Relaxed point defects in Cu2CdGeTe2Se2 (C2)

Each is one defect in a periodic cell, named by the atoms that it adds and removes. Nearby atoms may have rearranged, and its site needn't be the most stable one. Unless it was free, the lattice is the bulk crystal's, which may come from another functional.

One interstitial Cd atom (Cd7Cu12Ge6Se12Te12, charge +2), relaxed in r2SCAN+rVV10:
49
Lattice="-3.7469 8.93 -5.3154 3.7469 8.93 5.3154 5.3412 0 -10.6174" pbc="T T T"
Se 2.242 10.341 -13.828
Cu 2.918 5.878 -12.089
Cu 2.858 11.888 -12.129
Te 1.075 7.538 -11.362
Cd 5.338 2.964 -10.567
Cd 5.285 14.798 -10.63
Te 3.264 10.528 -10.015
Te 3.182 4.625 -9.915
Cu 1.511 8.959 -9.148
Cd -0.479 7.351 -8.747
Se 6.053 7.374 -8.508
Se -0.47 10.363 -8.514
Se 5.943 13.349 -8.517
Ge 3.967 0.199 -7.992
Ge 4.073 6.106 -7.983
Ge 4.009 12.006 -8.011
Se 1.921 13.193 -7.623
Se 2.119 7.41 -7.332
Cu 6.554 8.915 -6.761
Cu 0.146 11.841 -6.752
Cu 0.222 5.928 -6.674
Te 4.834 4.601 -6.014
Te 4.794 10.581 -5.983
Te -1.671 7.638 -5.932
Cd 2.708 14.524 -5.616
Cd 2.677 2.94 -5.352
Cd 2.694 8.915 -5.185
Te 0.522 4.576 -4.583
Te 6.936 7.589 -4.626
Te 0.517 10.56 -4.599
Cu 5.127 5.969 -3.897
Cu -1.245 8.928 -3.763
Cu 5.178 11.894 -3.829
Se 3.339 7.361 -3.154
Se 3.331 13.328 -3.211
Ge 1.161 0.318 -2.555
Ge 1.343 6.108 -2.64
Ge 1.315 12.061 -2.633
Se -0.652 7.349 -2.1
Se 5.725 10.355 -2.097
Se -0.659 13.324 -2.115
Cu 3.947 8.893 -1.424
Te 2.147 4.595 -0.679
Te 2.155 10.556 -0.677
Cd 0.055 8.815 -0.016
Te 4.305 7.599 0.743
Cu 2.4 11.922 1.447
Cu 2.518 5.919 1.459
Se 2.931 10.468 3.252

One interstitial Cd atom (Cd7Cu12Ge6Se12Te12), loosely relaxed in r2SCAN+rVV10:
49
Lattice="-3.7469 8.93 -5.3154 3.7469 8.93 5.3154 5.3412 0 -10.6174" pbc="T T T"
Se 2.277 10.315 -13.804
Cu 2.922 5.845 -12.083
Cu 2.923 11.859 -12.098
Te 1.11 7.508 -11.36
Cd 5.328 2.839 -10.615
Te 3.568 10.502 -10.058
Te 3.208 4.54 -9.931
Cu 1.856 8.866 -9.239
Cd -0.56 7.812 -8.725
Se 0.096 10.425 -8.637
Se 5.969 13.374 -8.551
Se 6.058 7.28 -8.461
Ge 4.008 0.162 -7.98
Ge 4.089 5.983 -7.975
Ge 4.059 12.006 -8.007
Se 2.028 13.249 -7.548
Se 2.139 7.308 -7.418
Cu 0.092 6.054 -6.735
Cu 6.257 8.814 -6.668
Cu 0.289 11.817 -6.729
Te 4.86 4.52 -5.989
Te -1.745 7.804 -6.04
Te 4.58 10.563 -5.907
Cd 2.627 14.658 -5.489
Cd 2.723 2.829 -5.283
Cd 2.529 8.788 -5.245
Te 0.536 4.552 -4.667
Te 6.956 7.541 -4.603
Te 0.468 10.529 -4.562
Cu 5.159 5.91 -3.888
Cu 5.127 11.9 -3.796
Cu -1.253 8.838 -3.749
Se 3.332 7.3 -3.212
Se 3.319 13.381 -3.2
Ge 0.992 0.85 -2.763
Ge 1.361 6.008 -2.667
Ge 1.373 12.04 -2.637
Se -0.602 7.29 -2.081
Se 5.758 10.32 -2.107
Se -0.608 13.306 -2.114
Cu 3.997 8.811 -1.488
Te 2.16 4.477 -0.706
Te 2.286 10.547 -0.695
Cd 0.046 14.855 -0.068
Cd 0.288 8.716 -0.03
Te 4.296 7.561 0.71
Cu 2.53 5.845 1.428
Cu 2.446 11.893 1.492
Se 2.539 10.455 3.383

One interstitial Cd atom (Cd7Cu12Ge6Se12Te12, charge +1, atomic moments summing to 0.7 μB), relaxed in r2SCAN+rVV10:
49
Lattice="-3.7469 8.93 -5.3154 3.7469 8.93 5.3154 5.3412 0 -10.6174" pbc="T T T"
Se 2.264 10.324 -13.837
Cu 2.925 5.867 -12.089
Cu 2.883 11.872 -12.139
Te 1.089 7.517 -11.36
Cd 5.329 2.908 -10.603
Te 3.387 10.52 -10.041
Te 3.197 4.593 -9.921
Cu 1.667 8.91 -9.185
Cd -0.5 7.515 -8.708
Se -0.242 10.366 -8.564
Se 6.077 7.334 -8.503
Se 5.946 13.381 -8.542
Ge 4 0.173 -7.992
Ge 4.101 6.061 -7.989
Ge 4.044 12.007 -8.017
Se 1.981 13.203 -7.596
Se 2.151 7.369 -7.36
Cu 0.218 5.948 -6.69
Cu 6.446 8.882 -6.74
Cu 0.229 11.813 -6.747
Te 4.865 4.575 -6.012
Te 4.716 10.572 -5.959
Te -1.666 7.635 -5.943
Cd 2.643 14.592 -5.566
Cd 2.738 2.88 -5.336
Cd 2.648 8.863 -5.2
Te 0.566 4.532 -4.62
Te 6.944 7.574 -4.627
Te 0.514 10.532 -4.587
Cu 5.159 5.934 -3.888
Cu -1.234 8.887 -3.755
Cu 5.158 11.896 -3.818
Se 3.352 7.329 -3.175
Se 3.335 13.352 -3.216
Ge 1.365 6.055 -2.656
Ge 1.12 0.481 -2.578
Ge 1.358 12.044 -2.642
Se -0.616 7.316 -2.091
Se 5.76 10.34 -2.115
Se -0.627 13.3 -2.128
Cu 3.997 8.858 -1.448
Te 2.161 4.523 -0.701
Te 2.228 10.549 -0.688
Cd -0.029 14.816 -0.057
Cd 0.159 8.783 -0.029
Te 4.326 7.545 0.711
Cu 2.529 5.87 1.432
Cu 2.4 11.944 1.436
Se 2.731 10.508 3.285
